Relaxed structures: V15Ru

One point defect at a time was put into V15Ru: V vacancy (site 2 of 4); V vacancy (site 3 of 4); V vacancy (site 4 of 4). The perfect cell has 32 atoms. Its lattice was held, and the atoms relaxed.

V15Ru (Pm-3m), relaxed in r2SCAN:
{"group": "Pm-3m", "cell": {"a": 5.956}, "sites": [["Ru", "1b", 0.5, 0.5, 0.5], ["V", "1a", 0, 0, 0], ["V", "3c", 0, 0.5, 0.5], ["V", "3d", 0, 0, 0.5], ["V", "8g", 0.2507, 0.2507, 0.2507]]}

V15Ru (Pm-3m), relaxed in PBEsol:
{"group": "Pm-3m", "cell": {"a": 5.912}, "sites": [["Ru", "1b", 0.5, 0.5, 0.5], ["V", "1a", 0, 0, 0], ["V", "3c", 0, 0.5, 0.5], ["V", "3d", 0, 0, 0.5], ["V", "8g", 0.2501, 0.2501, 0.2501]]}

V15Ru (Pm-3m), relaxed in r2SCAN+SOC:
{"group": "Pm-3m", "cell": {"a": 5.956}, "sites": [["Ru", "1b", 0.5, 0.5, 0.5], ["V", "1a", 0, 0, 0], ["V", "3c", 0, 0.5, 0.5], ["V", "3d", 0, 0, 0.5], ["V", "8g", 0.2507, 0.2507, 0.2507]]}

A neutral V vacancy (site 2 of 4) in V15Ru (Pm-3m), 32-atom cell, relaxed in r2SCAN:
{"group": "I4/mmm", "cell": {"a": 8.423, "c": 11.911}, "sites": [["Ru", "4e", 0, 0, 0.2501], ["V", "2b", 0, 0, 0.5], ["V", "4c", 0, 0.5, 0], ["V", "4d", 0, 0.5, 0.25], ["V", "8f", 0.25, 0.25, 0.25], ["V", "8h", 0.2422, 0.2422, 0.5], ["V", "16n", 0, 0.2405, 0.1194], ["V", "16n", 0, 0.2536, 0.3721]]}

A neutral V vacancy (site 2 of 4) in V15Ru (Pm-3m), 32-atom cell, relaxed in PBEsol:
{"group": "I4/mmm", "cell": {"a": 8.361, "c": 11.824}, "sites": [["Ru", "4e", 0, 0, 0.2504], ["V", "2b", 0, 0, 0.5], ["V", "4c", 0, 0.5, 0], ["V", "4d", 0, 0.5, 0.25], ["V", "8f", 0.25, 0.25, 0.25], ["V", "8h", 0.2433, 0.2433, 0.5], ["V", "16n", 0, 0.2417, 0.1199], ["V", "16n", 0, 0.254, 0.3727]]}

A neutral V vacancy (site 2 of 4) in V15Ru (Pm-3m), 32-atom cell, relaxed in r2SCAN+SOC:
{"group": "I4/mmm", "cell": {"a": 8.423, "c": 11.912}, "sites": [["Ru", "4e", 0, 0, 0.2501], ["V", "2b", 0, 0, 0.5], ["V", "4c", 0, 0.5, 0], ["V", "4d", 0, 0.5, 0.25], ["V", "8f", 0.25, 0.25, 0.25], ["V", "8h", 0.2421, 0.2421, 0.5], ["V", "16n", 0, 0.2405, 0.1194], ["V", "16n", 0, 0.2536, 0.3721]]}

A neutral V vacancy (site 3 of 4) in V15Ru (Pm-3m), 32-atom cell, relaxed in r2SCAN:
{"group": "I4/mmm", "cell": {"a": 8.423, "c": 11.911}, "sites": [["Ru", "4c", 0, 0.5, 0], ["V", "2b", 0, 0, 0.5], ["V", "4d", 0, 0.5, 0.25], ["V", "4e", 0, 0, 0.2575], ["V", "8f", 0.25, 0.25, 0.25], ["V", "8h", 0.2422, 0.2422, 0.5], ["V", "16n", 0, 0.2364, 0.1193], ["V", "16n", 0, 0.2565, 0.373]]}

A neutral V vacancy (site 3 of 4) in V15Ru (Pm-3m), 32-atom cell, relaxed in PBEsol:
{"group": "I4/mmm", "cell": {"a": 8.361, "c": 11.824}, "sites": [["Ru", "4c", 0, 0.5, 0], ["V", "2b", 0, 0, 0.5], ["V", "4d", 0, 0.5, 0.25], ["V", "4e", 0, 0, 0.257], ["V", "8f", 0.25, 0.25, 0.25], ["V", "8h", 0.2436, 0.2436, 0.5], ["V", "16n", 0, 0.2375, 0.1202], ["V", "16n", 0, 0.2557, 0.373]]}

A neutral V vacancy (site 3 of 4) in V15Ru (Pm-3m), 32-atom cell, relaxed in r2SCAN+SOC:
{"group": "I4/mmm", "cell": {"a": 8.423, "c": 11.912}, "sites": [["Ru", "4c", 0, 0.5, 0], ["V", "2b", 0, 0, 0.5], ["V", "4d", 0, 0.5, 0.25], ["V", "4e", 0, 0, 0.2575], ["V", "8f", 0.25, 0.25, 0.25], ["V", "8h", 0.2421, 0.2421, 0.5], ["V", "16n", 0, 0.2364, 0.1193], ["V", "16n", 0, 0.2564, 0.3729]]}

A neutral V vacancy (site 4 of 4) in V15Ru (Pm-3m), 32-atom cell, relaxed in r2SCAN:
{"group": "R3m", "cell": {"a": 8.423, "c": 20.631}, "sites": [["Ru", "3a", 0, 0, 0.2488], ["Ru", "3a", 0, 0, 0.7501], ["V", "3a", 0, 0, 0.1257], ["V", "3a", 0, 0, 0.3759], ["V", "3a", 0, 0, 0.502], ["V", "3a", 0, 0, 0.6249], ["V", "3a", 0, 0, 0.9941], ["V", "9b", 0.0014, 0.5007, 0.122], ["V", "9b", 0.0015, 0.5007, 0.8752], ["V", "9b", 0.0078, 0.5039, 0.7517], ["V", "9b", 0.0209, 0.5105, 0.5032], ["V", "9b", 0.1683, 0.3366, 0.708], ["V", "9b", 0.1689, 0.3377, 0.3319], ["V", "9b", 0.1714, 0.3429, 0.9615], ["V", "9b", 0.1753, 0.3506, 0.5811]]}

A neutral V vacancy (site 4 of 4) in V15Ru (Pm-3m), 32-atom cell, relaxed in PBEsol:
{"group": "R3m", "cell": {"a": 8.361, "c": 20.481}, "sites": [["Ru", "3a", 0, 0, 0.2488], ["Ru", "3a", 0, 0, 0.7504], ["V", "3a", 0, 0, 0.1251], ["V", "3a", 0, 0, 0.376], ["V", "3a", 0, 0, 0.5023], ["V", "3a", 0, 0, 0.6253], ["V", "3a", 0, 0, 0.9941], ["V", "9b", 0.0004, 0.5002, 0.8751], ["V", "9b", 0.002, 0.501, 0.1227], ["V", "9b", 0.0074, 0.5037, 0.7516], ["V", "9b", 0.0185, 0.5093, 0.5025], ["V", "9b", 0.1684, 0.3368, 0.708], ["V", "9b", 0.1686, 0.3373, 0.3322], ["V", "9b", 0.1708, 0.3417, 0.9609], ["V", "9b", 0.1738, 0.3475, 0.5814]]}

A neutral V vacancy (site 4 of 4) in V15Ru (Pm-3m), 32-atom cell, relaxed in r2SCAN+SOC:
{"group": "R3m", "cell": {"a": 8.423, "c": 20.632}, "sites": [["Ru", "3a", 0, 0, 0.2488], ["Ru", "3a", 0, 0, 0.7501], ["V", "3a", 0, 0, 0.1258], ["V", "3a", 0, 0, 0.3759], ["V", "3a", 0, 0, 0.502], ["V", "3a", 0, 0, 0.6248], ["V", "3a", 0, 0, 0.9942], ["V", "9b", 0.0014, 0.5007, 0.8751], ["V", "9b", 0.0015, 0.5008, 0.122], ["V", "9b", 0.0077, 0.5039, 0.7517], ["V", "9b", 0.0211, 0.5105, 0.5033], ["V", "9b", 0.1683, 0.3366, 0.708], ["V", "9b", 0.1689, 0.3377, 0.3319], ["V", "9b", 0.1714, 0.3428, 0.9615], ["V", "9b", 0.1753, 0.3506, 0.5811]]}
